Relaxed structures from a DFT study of the aqueous equilibrium [Ta(HPO4)(OH)3(H2O)2] ⇌ [Ta(HPO4)(OH)4(H2O)]⁻ + H⁺; ligand, in any protonation state: phosphate

They can include metastable forms and fragments. Learned potentials proposed many of the starting structures.

A dissolved species (8 H, 9 O, 1 P and 1 Ta atoms, singlet), relaxed in B3LYP-D4 in a continuum of water:
19
pbc="F F F"
Ta -0.002 0.788 -1.036
O 0.334 0.92 0.992
P 0.639 0.004 2.193
O -0.774 -0.751 2.363
O 1.67 -1.081 1.688
O 1.092 0.651 3.44
O -1.402 2.091 -0.962
O -0.518 0.136 -2.778
O 1.115 -0.863 -0.828
O -1.679 -0.597 -0.268
O 1.385 2.016 -1.502
H -0.259 -0.708 -3.175
H -0.817 -1.407 3.081
H -1.589 -0.83 0.682
H 1.572 -1.191 0.685
H -1.744 -1.441 -0.745
H 1.015 -1.643 -1.393
H -2.343 2.126 -0.739
H 2.305 1.781 -1.697

A dissolved species (6 H, 8 O, 1 P and 1 Ta atoms, singlet), relaxed in B3LYP-D4 in a continuum of water:
16
pbc="F F F"
Ta 0.58 -0.184 0.793
O -1.055 -1.244 -0.017
P -2.046 -0.033 -0.113
O -1.073 1.023 0.547
O -3.389 -0.178 0.483
O -2.21 0.356 -1.65
O 1.656 -1.682 0.33
O 0.739 0.334 -1.472
O 0.367 -0.579 2.636
O 1.801 1.269 0.955
H -1.346 0.451 -2.098
H 1.541 -2.38 -0.333
H 1.208 -0.322 -2.015
H 1.126 1.198 -1.696
H -0.004 0.016 3.308
H 2.105 1.954 0.342

A dissolved species (8 H, 9 O, 1 P and 1 Ta atoms, singlet), relaxed in B3LYP-D4 in a continuum of water:
19
pbc="F F F"
Ta -0.561 0.543 1.042
O -0.873 0.46 -0.994
P -0.113 0.093 -2.284
O -0.734 0.478 -3.567
O 0.022 -1.503 -2.111
O 1.344 0.684 -2.137
O 0.116 0.208 2.816
O -1.098 2.366 1.206
O 1.335 0.825 0.448
O -0.032 -1.672 0.671
O -2.285 -0.21 1.399
H 0.513 -1.964 -2.813
H -0.518 3.143 1.19
H 0.069 -1.891 -0.282
H 2.093 0.534 0.976
H 1.046 0.177 3.086
H 0.796 -1.949 1.097
H 1.569 0.77 -1.152
H -2.687 -1.09 1.41

A dissolved species (6 H, 8 O, 1 P and 1 Ta atoms, singlet), relaxed in B3LYP-D4 in a continuum of water:
16
pbc="F F F"
Ta 0.566 -0.043 0.815
O -1.073 -1.138 0.101
P -2.056 0.069 -0.109
O -1.081 1.168 0.464
O -3.405 -0.023 0.483
O -2.201 0.319 -1.676
O 1.642 -1.569 0.45
O 0.726 0.288 -1.496
O 0.342 -0.251 2.684
O 1.779 1.419 0.867
H -1.329 0.383 -2.115
H 1.511 -2.339 -0.124
H 1.158 -0.432 -1.987
H 1.164 1.108 -1.781
H 0.22 -1.077 3.18
H 2.038 2.116 0.246

A dissolved species (8 H, 9 O, 1 P and 1 Ta atoms, singlet), relaxed in B3LYP-D4 in a continuum of water:
19
pbc="F F F"
Ta 0.512 0.454 -1.018
O 0.187 1.065 0.829
P -0.665 0.737 2.135
O -0.453 1.779 3.173
O -2.063 0.392 1.683
O -0.022 -0.685 2.614
O 0.335 -0.681 -2.543
O 0.731 -1.512 0.078
O -1.625 0.014 -0.806
O 2.422 0.527 -0.964
O 0.222 2.145 -1.83
H 3.03 -0.159 -0.649
H 0.307 -2.3 -0.299
H 0.777 -0.585 3.16
H 0.503 -1.484 1.037
H -1.998 -0.794 -1.194
H 0.075 2.343 -2.768
H -1.967 0.104 0.154
H -0.309 -1.36 -2.792

A dissolved species (8 H, 9 O, 1 P and 1 Ta atoms, singlet), relaxed in B3LYP-D4 in a continuum of water:
19
pbc="F F F"
Ta -0.119 0.478 -1.165
O -0.024 1.215 0.668
P 0.364 0.835 2.157
O 1.626 0 2.115
O 0.332 2.023 3.051
O -0.898 -0.156 2.471
O 0.956 1.83 -1.953
O -1.296 -1.097 -0.056
O 1.592 -0.632 -0.36
O -1.821 1.213 -1.627
O -0.027 -0.859 -2.521
H -0.808 -0.668 3.293
H 1.399 1.821 -2.816
H -1.105 -2.03 -0.247
H -1.295 -0.99 0.926
H 1.706 -1.572 -0.571
H 1.738 -0.5 0.646
H -2.695 0.831 -1.452
H 0.375 -1.739 -2.559

A dissolved species (8 H, 9 O, 1 P and 1 Ta atoms, singlet), relaxed in B3LYP-D4 in a continuum of water:
19
pbc="F F F"
Ta -1.128 -0.513 1.02
O 0.939 -0.388 0.964
P 2.015 0.339 0.147
O 3.381 -0.046 0.839
O 2.107 -0.372 -1.271
O 1.777 1.809 0.039
O -0.793 1.666 0.75
O -1.118 -2.421 0.644
O -2.945 -0.061 0.467
O -0.682 -0.358 -1.434
O -1.369 -0.559 2.762
H 1.208 -0.447 -1.67
H -3.141 0.114 -0.466
H -1.44 2.159 0.221
H 4.152 0.482 0.565
H -0.992 0.472 -1.835
H -0.99 -2.755 -0.257
H 0.122 1.946 0.461
H -1.105 -1.066 -1.948

A dissolved species (10 H, 10 O, 1 P and 1 Ta atoms, singlet), relaxed in B3LYP-D4 in a continuum of water:
22
pbc="F F F"
Ta 0.511 0.486 0.129
O -0.21 -1.443 0.482
P -1.581 -2.025 0.903
O -1.689 -3.499 0.967
O -1.896 -1.371 2.318
O -2.632 -1.433 -0.133
O -0.129 0.525 2.016
O 1.137 -0.976 -1.651
O 0.486 2.428 0.383
O -1.151 0.57 -0.978
O 2.344 0.067 0.582
O 1.485 1.52 -1.686
H -2.27 -0.599 -0.559
H -0.061 1.353 2.512
H -1.322 -0.554 2.428
H 0.884 -1.863 -1.343
H 0.6 -0.824 -2.448
H -0.146 2.86 0.976
H -1.41 1.402 -1.4
H 3.067 -0.204 -0.001
H 1.677 2.449 -1.472
H 2.308 1.132 -2.028

A dissolved species (8 H, 9 O, 1 P and 1 Ta atoms, singlet), relaxed in B3LYP-D4 in a continuum of water:
19
pbc="F F F"
Ta 0.477 0.709 0.928
O -1.258 1.258 0.059
P -1.91 1.129 -1.347
O -0.755 1.469 -2.382
O -2.258 -0.413 -1.518
O -3.106 1.955 -1.597
O 0.995 2.265 1.567
O -0.27 -0.104 2.53
O 2.265 -0.454 1.467
O 1.358 0.699 -0.861
O -0.234 -1.521 -0.022
H 0.142 1.223 -2.019
H -1.592 -0.994 -1.07
H -0.522 -1.034 2.628
H 2.892 -0.736 0.78
H 2.182 -1.183 2.106
H 1.698 -0.107 -1.279
H -0.533 -2.199 0.608
H 0.429 -1.961 -0.58

A dissolved species (8 H, 9 O, 1 P and 1 Ta atoms, singlet), relaxed in B3LYP-D4 in a continuum of water:
19
pbc="F F F"
Ta -1.502 -0.532 0.507
O 0.3 0.062 1.343
P 1.683 0.672 1.153
O 1.345 2.047 0.4
O 2.341 -0.28 0.045
O 2.543 0.858 2.337
O -2.581 0.065 1.766
O -2.806 -0.778 -0.921
O -1.19 1.452 -0.497
O -1.298 -2.364 1.128
O 0.026 -1.222 -1.228
H 2.078 2.677 0.286
H 3.287 -0.137 -0.136
H -2.549 -1.048 -1.816
H -0.327 1.901 -0.356
H -1.388 1.5 -1.446
H -0.758 -2.981 0.61
H 0.961 -0.994 -1.051
H -0.164 -0.897 -2.123

A dissolved species with 12 outer waters (32 H, 21 O, 1 P and 1 Ta atoms, singlet), relaxed in B3LYP-D4 in a continuum of water:
55
pbc="F F F"
Ta -0.868 0.538 0.46
O -1.154 0.413 -1.572
P -0.346 -0.038 -2.805
O -0.894 0.376 -4.125
O -0.264 -1.606 -2.631
O 1.115 0.544 -2.608
O -0.307 0.145 2.261
O -0.965 2.422 0.527
O 1.158 0.585 -0.045
O -0.495 -1.719 0.172
O -2.678 0.093 0.821
H 0.176 -2.134 -3.396
H -0.531 2.983 1.249
H -0.422 -1.967 -0.775
H 1.692 -0.185 0.205
H 0.618 -0.011 2.58
H 0.363 -2.016 0.606
H 1.317 0.616 -1.605
H -3.15 -0.472 1.498
O 2.27 -0.234 3.005
H 2.563 0.649 2.67
H 2.49 -0.26 3.948
O 1.734 -2.439 1.407
H 2.044 -1.696 1.974
H 2.48 -2.653 0.827
O -3.709 -1.382 2.773
H -3.186 -0.925 3.467
H -3.184 -2.183 2.535
O 0.26 3.706 2.445
H 1.115 3.231 2.342
H -0.151 3.365 3.276
O 2.489 2.171 1.739
H 2.044 1.717 0.977
H 3.29 2.58 1.378
O -1.096 2.85 4.701
H -0.578 2.89 5.519
H -1.427 1.923 4.656
O -1.962 0.184 4.382
H -1.329 0.108 3.62
H -1.567 -0.343 5.093
O 2.914 0.677 -4.783
H 3.691 0.126 -4.604
H 2.388 0.648 -3.956
O 0.784 -2.855 -4.614
H 0.872 -2.104 -5.262
H 1.69 -3.153 -4.436
O -2.188 -3.414 1.697
H -1.612 -2.853 1.134
H -1.576 -3.9 2.27
O 0.826 -0.608 -6.136
H 0.123 -0.211 -5.576
H 1.642 -0.174 -5.798
O -3.044 2.13 -4.183
H -2.278 1.512 -4.189
H -3.187 2.351 -5.115

A dissolved species with 12 outer waters (32 H, 21 O, 1 P and 1 Ta atoms, singlet), relaxed in B3LYP-D4 in a continuum of water:
55
pbc="F F F"
Ta -0.847 0.563 1.087
O -1.378 0.635 -0.915
P -0.732 0.307 -2.27
O -1.431 0.827 -3.477
O -0.636 -1.276 -2.26
O 0.747 0.872 -2.199
O -0.079 0.019 2.791
O -1.185 2.382 1.421
O 1.061 0.857 0.361
O -0.257 -1.587 0.507
O -2.548 -0.184 1.495
H -0.269 -1.726 -3.115
H -0.691 2.98 2.071
H -0.31 -1.749 -0.457
H 1.685 0.115 0.489
H 0.891 0.013 2.994
H 0.685 -1.766 0.754
H 1.043 0.933 -1.222
H -2.86 -1.133 1.505
O 2.372 -1.555 1.139
H 3.143 -2.044 0.816
H 2.634 -1.13 1.987
O 2.291 1.184 -4.546
H 1.86 1.093 -3.67
H 3.062 0.597 -4.506
O 0.204 -2.328 -4.429
H 0.203 -1.525 -5.02
H 1.131 -2.609 -4.373
O 2.441 2.517 2.04
H 1.96 2.03 1.322
H 3.168 2.989 1.607
O -3.116 -2.777 1.553
H -2.855 -2.986 0.627
H -2.323 -2.919 2.116
O 0.043 0.03 -5.752
H 0.894 0.44 -5.475
H -0.59 0.371 -5.083
O 2.592 0.097 3.308
H 2.739 1.018 2.982
H 2.897 0.072 4.227
O 0.211 3.716 3.188
H 1.086 3.402 2.861
H -0.012 3.11 3.933
O -1.005 -2.618 3.426
H -0.672 -1.716 3.222
H -0.233 -3.193 3.312
O -2.715 -3.073 -1.206
H -2.086 -2.443 -1.609
H -2.437 -3.94 -1.538
O -0.649 1.74 4.934
H -0.523 1.059 4.235
H -0.08 1.457 5.666
O -2.983 3.115 -3.283
H -2.426 2.31 -3.378
H -3.118 3.429 -4.189

A dissolved species with 12 outer waters (32 H, 21 O, 1 P and 1 Ta atoms, singlet), relaxed in B3LYP-D4 in a continuum of water:
55
pbc="F F F"
Ta 1.011 0.991 -1.522
O 0.142 1.531 0.199
P -1.008 1.151 1.202
O -1.075 2.173 2.301
O -2.273 0.898 0.408
O -0.559 -0.274 1.799
O 1.334 -0.174 -3.05
O 1.001 -0.941 -0.427
O -1.098 0.45 -1.965
O 2.807 1.221 -1.026
O 0.726 2.65 -2.364
H 3.477 0.53 -0.695
H 0.683 -1.793 -0.838
H 0.182 -0.228 2.489
H 0.561 -0.899 0.448
H -1.255 -0.397 -2.463
H -0.114 3.198 -2.47
H -1.71 0.506 -1.186
H 0.651 -0.777 -3.411
O -0.16 -3.199 -1.213
H -0.78 -3.157 -0.43
H 0.296 -4.053 -1.167
O -3.892 -1.267 0.069
H -4.057 -1.306 -0.885
H -3.344 -0.455 0.199
O 4.411 -0.673 -0.29
H 4.034 -1.032 0.55
H 4.111 -1.285 -1.003
O -1.47 4.059 -2.58
H -1.842 3.996 -3.473
H -2.168 3.684 -1.98
O -3.343 3.081 -0.863
H -2.994 2.285 -0.393
H -4.144 2.777 -1.314
O 1.423 2.592 3.363
H 0.501 2.573 3.007
H 1.356 3.031 4.224
O 3.388 -2.035 -2.483
H 2.923 -2.856 -2.262
H 2.672 -1.395 -2.697
O -1.741 -2.775 0.911
H -1.283 -2.016 1.323
H -2.573 -2.367 0.569
O 1.47 -0.101 3.436
H 1.32 -0.417 4.34
H 1.559 0.889 3.505
O -0.94 -1.789 -3.368
H -1.556 -2.183 -4.004
H -0.746 -2.474 -2.682
O -1.71 1.289 4.847
H -1.496 1.587 3.932
H -1.765 0.325 4.777
O 3.389 -1.621 2.093
H 2.724 -1.057 2.552
H 2.943 -2.472 1.963

A dissolved species with 12 outer waters (32 H, 21 O, 1 P and 1 Ta atoms, singlet), relaxed in B3LYP-D4 in a continuum of water:
55
pbc="F F F"
Ta -0.136 0.477 -0.405
O 0.058 0.727 1.537
P -0.201 -0.005 2.924
O 0.156 0.942 4.032
O -1.595 -0.587 2.893
O 0.804 -1.252 2.887
O -0.605 -0.475 -2.035
O 0.6 -1.61 0.146
O -2.05 -0.24 0.276
O 1.725 0.832 -0.837
O -0.745 2.176 -0.878
H 2.41 0.112 -0.846
H -0.019 -2.366 -0.086
H 1.791 -1.012 2.951
H 0.768 -1.698 1.113
H -2.601 -0.925 -0.242
H -0.785 2.616 -1.799
H -2.1 -0.431 1.252
H -0.967 -1.374 -2.063
O -3.897 -1.115 -3.556
H -3.908 -1.792 -4.25
H -3.219 -0.463 -3.849
O -3.367 -2.028 -1.023
H -2.673 -2.72 -1.005
H -3.5 -1.764 -1.967
O -1.173 -3.532 -0.229
H -1.488 -3.527 0.717
H -0.86 -4.432 -0.406
O 2.596 2.944 0.806
H 3.465 3.239 0.494
H 2.343 2.21 0.203
O 2.707 1.998 3.416
H 1.79 1.747 3.667
H 2.636 2.366 2.503
O -1.841 0.707 -4.162
H -1.418 0.42 -4.986
H -1.312 0.287 -3.44
O 1.982 2.432 -3.135
H 1.935 1.843 -2.347
H 2.324 1.869 -3.847
O -0.682 3.117 -3.277
H -1.135 2.373 -3.734
H 0.282 2.918 -3.373
O 3.263 -1.386 -0.841
H 2.46 -1.799 -0.463
H 3.938 -1.464 -0.149
O -2.032 -3.23 2.311
H -1.836 -2.294 2.566
H -1.576 -3.774 2.97
O -0.597 3.589 3.769
H -0.37 2.634 3.86
H -1.565 3.609 3.76
O 3.321 -0.593 2.978
H 3.22 0.389 3.119
H 3.681 -0.686 2.082

A dissolved species (7 H, 9 O, 1 P and 1 Ta atoms, charge -1, singlet), relaxed in B3LYP-D4 in a continuum of water:
18
pbc="F F F"
Ta 0.734 -0.743 0.357
O 0.256 1.142 0.852
P -0.818 2.223 0.402
O -0.744 3.458 1.238
O -0.676 2.394 -1.102
O -2.214 1.482 0.723
O 0.97 -1.384 2.157
O 2.61 -0.378 0.097
O 0.514 0.187 -1.703
O -1.26 -0.957 0.268
O 0.851 -2.421 -0.636
H 0.108 -2.873 -1.06
H 3.187 -0.129 -0.638
H -1.705 -1.618 -0.281
H 0.246 -1.618 2.757
H -2.108 0.508 0.535
H 0.018 -0.352 -2.339
H 0.029 1.08 -1.626

A dissolved species (5 H, 8 O, 1 P and 1 Ta atoms, charge -1, singlet), relaxed in B3LYP-D4 in a continuum of water:
15
pbc="F F F"
Ta -1.042 -0.458 -0.565
O 0.065 1.365 -0.837
P 1.472 0.726 -1.026
O 1.043 -0.776 -0.964
O 2.3 1.141 -2.183
O 2.214 1.066 0.368
O -1.223 -2.302 0.059
O -1.773 -0.637 -2.16
O -0.031 -0.25 1.682
O -2.422 0.513 0.426
H 3.18 0.953 0.346
H -0.568 0.282 2.291
H -3.245 0.751 -0.026
H 0.851 0.169 1.68
H -0.821 -2.542 0.908

A dissolved species (3 H, 7 O, 1 P and 1 Ta atoms, charge -1, singlet), relaxed in B3LYP-D4 in a continuum of water:
12
pbc="F F F"
Ta 0.809 0.248 -0.696
O -0.569 1.173 0.621
P -0.605 0.065 1.729
O 0.377 -0.934 1.031
O -0.293 0.478 3.116
O -2.068 -0.584 1.752
O -0.114 1.063 -2.198
O 1.44 -1.398 -1.524
O 2.305 1.133 -0.433
H -2.385 -0.899 0.888
H 0.243 1.825 -2.677
H 0.86 -2.171 -1.609

A dissolved species (7 H, 9 O, 1 P and 1 Ta atoms, charge -1, singlet), relaxed in B3LYP-D4 in a continuum of water:
18
pbc="F F F"
Ta -0.377 1.31 0.542
O -0.538 -2.107 -1.35
P -1.362 -1.899 0.006
O -1.557 -0.378 0.166
O -0.408 -2.338 1.191
O -2.589 -2.728 -0.05
O -1.456 2.168 1.653
O 1.126 0.072 -1.087
O -1.01 2.051 -1.179
O 1.205 2.471 0.711
O 0.557 -0.064 1.761
H 0.166 -1.418 -1.443
H 0.103 -1.51 1.529
H 1.369 0.565 -1.888
H 1.968 -0.205 -0.688
H -0.717 1.711 -2.036
H 2.017 2.242 0.236
H 1.503 0.057 1.927

A dissolved species (5 H, 8 O, 1 P and 1 Ta atoms, charge -1, singlet), relaxed in B3LYP-D4 in a continuum of water:
15
pbc="F F F"
Ta -0.064 -0.634 -0.56
O 1.453 -0.429 0.759
P 0.615 0.14 2.027
O -0.794 -0.16 1.33
O 0.829 1.638 2.092
O 0.852 -0.65 3.272
O 0.231 1.679 -0.554
O -0.173 -2.54 -0.546
O -1.82 -0.221 -1.214
O 1.016 -0.466 -2.146
H 0.453 1.957 0.379
H -0.563 2.178 -0.806
H -0.946 -3.079 -0.774
H -2.541 0.256 -0.778
H 1.453 0.331 -2.481

A dissolved species (5 H, 8 O, 1 P and 1 Ta atoms, charge -1, singlet), relaxed in B3LYP-D4 in a continuum of water:
15
pbc="F F F"
Ta 0.158 -0.809 -0.576
O -0.954 0.871 0.479
P 0.112 1.059 1.583
O 1.157 -0.016 1.109
O -0.491 0.556 2.989
O 0.644 2.426 1.822
O -1.192 -0.612 -1.983
O -0.694 -2.238 0.437
O 1.497 -1.711 -1.301
O 1.107 1.065 -1.519
H -0.865 -0.341 2.96
H -1.01 -0.944 -2.875
H -1.531 -2.053 0.892
H 0.521 1.831 -1.64
H 1.539 0.916 -2.377

A dissolved species (7 H, 9 O, 1 P and 1 Ta atoms, charge -1, singlet), relaxed in B3LYP-D4 in a continuum of water:
18
pbc="F F F"
Ta -1.264 0.495 -0.376
O 2.477 0.27 0.533
P 1.416 -0.341 1.639
O 0.139 0.433 1.208
O 1.885 0.007 3.016
O 1.248 -1.821 1.329
O -0.703 -1.67 -0.335
O -1.999 0.18 -1.962
O -1.267 2.442 -0.294
O -2.724 0.132 0.855
O 0.714 0.651 -1.494
H 3.329 -0.196 0.509
H -0.538 -2.094 -1.19
H 0.086 -1.878 0.281
H -1.549 2.974 -1.052
H -3.582 -0.187 0.538
H 0.813 0.081 -2.272
H 1.518 0.522 -0.932

A dissolved species (5 H, 8 O, 1 P and 1 Ta atoms, charge -1, singlet), relaxed in B3LYP-D4 in a continuum of water:
15
pbc="F F F"
Ta -0.788 -0.792 -0.369
O 1.195 2.164 0.534
P 1.494 0.836 1.36
O 0.183 0.023 1.326
O 2.067 1.165 2.683
O 2.552 -0.008 0.508
O 0.738 -1.447 -1.01
O -2.048 -1.124 -1.831
O -0.863 1.183 -0.772
O -1.611 -2.091 0.828
H 0.425 2 -0.093
H 2.097 -0.583 -0.163
H -1.874 -0.895 -2.755
H -1.197 1.448 -1.642
H -2.369 -1.879 1.395

A dissolved species (7 H, 9 O, 1 P and 1 Ta atoms, charge -1, singlet), relaxed in B3LYP-D4 in a continuum of water:
18
pbc="F F F"
Ta -0.47 0.678 -0.732
O 1.316 0.573 0.173
P 2.013 -0.351 1.262
O 3.378 0.141 1.615
O 1.06 -0.154 2.548
O 1.899 -1.784 0.768
O 0.249 0.718 -2.526
O -2.246 0.19 -1.379
O -0.057 -1.549 -0.89
O -1.141 0.236 1.108
O -0.649 2.591 -0.63
H 0.117 -0.063 2.235
H 0.421 0.056 -3.209
H -2.919 -0.291 -0.878
H -0.811 -2.113 -0.656
H 0.705 -1.801 -0.261
H -2.003 -0.168 1.28
H -0.864 3.091 0.172

A dissolved species (7 H, 9 O, 1 P and 1 Ta atoms, charge -1, singlet), relaxed in B3LYP-D4 in a continuum of water:
18
pbc="F F F"
Ta -0.927 -0.567 0.115
O -0.136 1.386 0.314
P 1.257 1.96 -0.018
O 2.293 1.099 0.829
O 1.503 1.606 -1.553
O 1.473 3.405 0.221
O -0.125 -0.484 -1.739
O -2.581 0.382 -0.3
O -1.606 -2.331 -0.356
O -1.34 -0.718 2.016
O 0.958 -1.146 0.723
H 1.932 0.155 0.907
H -0.747 -1.103 2.678
H 0.332 -1.252 -2.113
H -2.702 1.342 -0.274
H 1.455 -1.624 0.041
H 0.964 0.794 -1.806
H -2.004 -2.905 0.316

A dissolved species (5 H, 8 O, 1 P and 1 Ta atoms, charge -1, singlet), relaxed in B3LYP-D4 in a continuum of water:
15
pbc="F F F"
Ta 0.753 0.331 0.393
O -0.306 0.016 -1.404
P -1.122 -1.26 -0.992
O -2.668 -0.834 -0.875
O -1.068 -2.415 -1.92
O -0.547 -1.442 0.44
O 1.207 -0.203 2.178
O 1.826 1.954 0.169
O -0.78 1.461 0.885
O 2.199 -0.639 -0.503
H 0.858 -0.977 2.646
H 1.438 2.799 0.444
H -1.307 1.999 0.277
H -2.822 -0.08 -0.279
H 2.339 -0.71 -1.458

A dissolved species (3 H, 7 O, 1 P and 1 Ta atoms, charge -1, singlet), relaxed in B3LYP-D4 in a continuum of water:
12
pbc="F F F"
Ta 0.074 -0.475 -0.119
O -0.96 1.083 0.701
P 0.116 2.262 0.437
O 0.679 2.79 1.72
O 1.148 1.216 -0.263
O -0.397 3.255 -0.561
O -1.567 -1.395 0.332
O 1.341 -1.46 0.894
O 0.154 -0.876 -1.975
H -1.633 -2.338 0.102
H 1.267 -2.399 1.131
H -0.221 -1.665 -2.399

A dissolved species (3 H, 7 O, 1 P and 1 Ta atoms, charge -1, singlet), relaxed in B3LYP-D4 in a continuum of water:
12
pbc="F F F"
Ta -0.085 -1.135 -0.343
O 0.108 0.804 -1.184
P -0.854 1.562 -0.207
O -1.22 0.329 0.689
O -1.969 2.331 -0.803
O 0.011 2.587 0.668
O -1.212 -2.032 -1.355
O -0.032 -2.175 1.301
O 1.649 -1.568 -1.113
H 0.779 2.189 1.114
H 0.381 -1.826 2.106
H 2.444 -1.066 -0.874

A dissolved species with 12 outer waters (31 H, 21 O, 1 P and 1 Ta atoms, charge -1, singlet), relaxed in B3LYP-D4 in a continuum of water:
54
pbc="F F F"
Ta 0.731 -0.499 1.364
O -0.122 1.311 1.012
P -1.159 1.88 -0.018
O -1.557 3.294 0.301
O -0.596 1.655 -1.417
O -2.454 0.956 0.186
O 0.331 -0.52 3.193
O 2.517 0.215 1.458
O 1.098 -0.332 -0.908
O -1.016 -1.271 0.689
O 1.469 -2.328 1.125
H 0.878 -3.046 0.856
H 3.139 0.303 0.686
H -1.016 -1.802 -0.133
H -0.501 -0.598 3.759
H -2.153 0.019 0.339
H 0.691 -1.107 -1.375
H 0.575 0.451 -1.245
O -3.324 3.717 2.354
H -3.89 2.931 2.373
H -2.689 3.543 1.618
O 4.017 -3.123 1.46
H 4.04 -4.075 1.642
H 3.058 -2.892 1.33
O -2.903 4.748 -1.588
H -2.459 4.224 -0.875
H -3.828 4.46 -1.569
O -1.906 -0.753 4.516
H -2.393 -1.277 3.826
H -1.842 -1.336 5.288
O -2.287 1.496 -5.159
H -1.644 1.411 -5.878
H -1.947 2.239 -4.595
O -1.986 -0.196 -2.95
H -2.084 0.249 -3.821
H -1.532 0.476 -2.39
O -1.296 3.367 -3.436
H -0.977 2.754 -2.73
H -1.942 3.927 -2.951
O -0.528 -2.213 -1.945
H -0.353 -2.986 -2.501
H -1.081 -1.588 -2.483
O -3.007 -2.034 2.394
H -3.007 -3 2.472
H -2.278 -1.824 1.756
O 5.375 -2.047 -0.651
H 5.306 -2.637 -1.417
H 4.907 -2.519 0.082
O 4.309 -0.994 3.3
H 3.671 -0.464 2.778
H 4.342 -1.831 2.793
O 3.883 0.255 -0.862
H 4.418 -0.577 -0.851
H 3.003 -0.011 -1.196

A dissolved species with 12 outer waters (31 H, 21 O, 1 P and 1 Ta atoms, charge -1, singlet), relaxed in B3LYP-D4 in a continuum of water:
54
pbc="F F F"
Ta 0.934 -1.293 0.761
O 0.887 0.73 0.786
P 0.113 1.841 -0.012
O 0.329 3.204 0.585
O 0.485 1.697 -1.482
O -1.429 1.457 0.187
O 0.57 -1.471 2.614
O 2.835 -1.392 0.781
O 1.234 -0.886 -1.469
O -1.024 -1.179 0.189
O 0.824 -3.182 0.184
H -0.042 -3.545 -0.056
H 3.516 -1.596 0.083
H -1.26 -1.484 -0.71
H -0.035 -2.112 3.091
H -1.513 0.459 0.178
H 0.523 -1.322 -2.005
H 1.084 0.086 -1.628
O -1.225 2.955 -4.991
H -0.592 3.377 -4.354
H -0.698 2.767 -5.782
O -0.314 5.418 -0.885
H -0.074 4.647 -0.311
H 0.287 6.129 -0.614
O 2.688 -4.125 -1.603
H 2.275 -4.094 -2.48
H 1.989 -3.805 -0.98
O -1.579 0.879 -3.14
H -1.512 1.489 -3.908
H -0.874 1.193 -2.526
O -1.065 -1.708 -2.619
H -1.24 -2.366 -3.307
H -1.324 -0.825 -2.992
O -1.214 -3.018 3.803
H -1.916 -2.856 3.115
H -1.061 -3.975 3.817
O -2.895 -2.222 1.867
H -3.392 -2.883 1.363
H -2.231 -1.85 1.229
O 0.119 3.261 3.293
H -0.517 3.952 3.53
H 0.186 3.3 2.305
O -0.99 0.738 3.673
H -0.584 1.63 3.567
H -0.39 0.12 3.211
O 4.541 -2.177 -1.133
H 3.923 -2.895 -1.427
H 4.584 -1.557 -1.878
O 0.512 3.899 -3.105
H 0.203 4.578 -2.465
H 0.563 3.087 -2.544
O -1.48 -1 5.799
H -1.423 -1.801 5.241
H -1.311 -0.275 5.157

A dissolved species with 12 outer waters (31 H, 21 O, 1 P and 1 Ta atoms, charge -1, singlet), relaxed in B3LYP-D4 in a continuum of water:
54
pbc="F F F"
Ta -0.768 -0.748 -0.539
O 0.227 1.16 -0.68
P 1.463 1.566 -1.497
O 2.644 0.632 -0.988
O 1.156 1.171 -3.002
O 1.855 3.002 -1.421
O -0.44 -0.859 -2.53
O -2.378 0.29 -0.792
O -1.563 -2.506 -0.435
O -0.591 -0.538 1.382
O 1.213 -1.451 -0.46
H 2.231 -0.272 -0.729
H 0.218 -0.494 1.963
H 0.145 -1.587 -2.833
H -2.43 1.268 -0.973
H 1.423 -2.031 -1.22
H 0.514 0.387 -3.012
H -1.37 -3.075 0.363
O 1.833 3.81 1.284
H 1.907 3.649 0.318
H 0.891 3.6 1.466
O -0.798 -4.028 1.643
H 0.132 -3.703 1.742
H -1.236 -3.796 2.476
O 3.187 1.418 1.77
H 2.714 2.283 1.714
H 3.182 1.106 0.845
O -0.831 2.912 1.24
H -1.289 2.385 1.931
H -0.44 2.241 0.638
O -0.439 4.294 -2.454
H 0.405 3.955 -2.079
H -0.473 5.226 -2.191
O -2.496 2.993 -1.04
H -2.099 3.111 -0.15
H -1.82 3.403 -1.629
O -2.197 1.071 2.849
H -1.635 0.402 2.377
H -2.035 0.929 3.794
O 1.737 -2.944 1.687
H 2.492 -3.524 1.511
H 1.599 -2.41 0.851
O -1.004 -4.43 -2.345
H -0.945 -5.262 -1.851
H -1.276 -3.757 -1.676
O 1.285 -3.043 -2.815
H 1.801 -3.295 -3.595
H 0.55 -3.7 -2.732
O 1.561 -0.458 2.968
H 1.872 -1.339 2.671
H 2.176 0.2 2.559
O -4.35 0.163 1.226
H -3.765 0.49 1.939
H -3.743 0.131 0.456

A dissolved species with 12 outer waters (31 H, 21 O, 1 P and 1 Ta atoms, charge -1, singlet), relaxed in B3LYP-D4 in a continuum of water:
54
pbc="F F F"
Ta -0.777 -0.898 -0.714
O 0.304 0.922 -0.587
P 1.666 1.329 -1.155
O 2.726 0.335 -0.513
O 1.616 1.02 -2.714
O 2.078 2.746 -0.949
O -0.179 -0.981 -2.628
O -2.282 0.254 -0.948
O -1.716 -2.596 -0.947
O -0.95 -0.949 1.264
O 1.128 -1.706 -0.339
H 2.256 -0.566 -0.395
H -0.245 -1.341 1.821
H 0.4 -1.737 -2.888
H -2.33 1.224 -0.708
H 1.422 -2.314 -1.045
H 0.973 0.273 -2.89
H -2.234 -2.92 -0.173
O -3.106 1.551 4.434
H -2.63 1.133 5.166
H -2.461 1.552 3.684
O 1.106 2.363 3.08
H 1.457 3.081 2.502
H 1.711 1.604 2.897
O -0.261 4.33 -1.159
H 0.583 3.828 -1.131
H -0.435 4.465 -2.102
O 1.426 -2.024 2.27
H 1.592 -2.914 2.612
H 1.448 -2.09 1.276
O -2.968 -2.91 1.521
H -2.66 -3.633 2.09
H -2.324 -2.182 1.666
O 1.445 -3.197 -2.764
H 2.068 -3.471 -3.453
H 0.722 -3.873 -2.748
O 2.873 0.333 2.421
H 2.419 -0.539 2.481
H 2.962 0.475 1.46
O -1.887 -0.142 -4.616
H -1.268 -0.46 -3.916
H -1.422 -0.313 -5.448
O 2.183 4.233 1.344
H 3.114 4.371 1.576
H 2.202 3.682 0.525
O -1.383 1.599 2.303
H -1.253 0.688 1.949
H -0.475 1.897 2.575
O -0.824 -4.66 -2.5
H -1.203 -3.952 -1.919
H -0.776 -5.448 -1.937
O -2.302 2.766 -0.034
H -1.951 2.462 0.838
H -1.577 3.3 -0.434
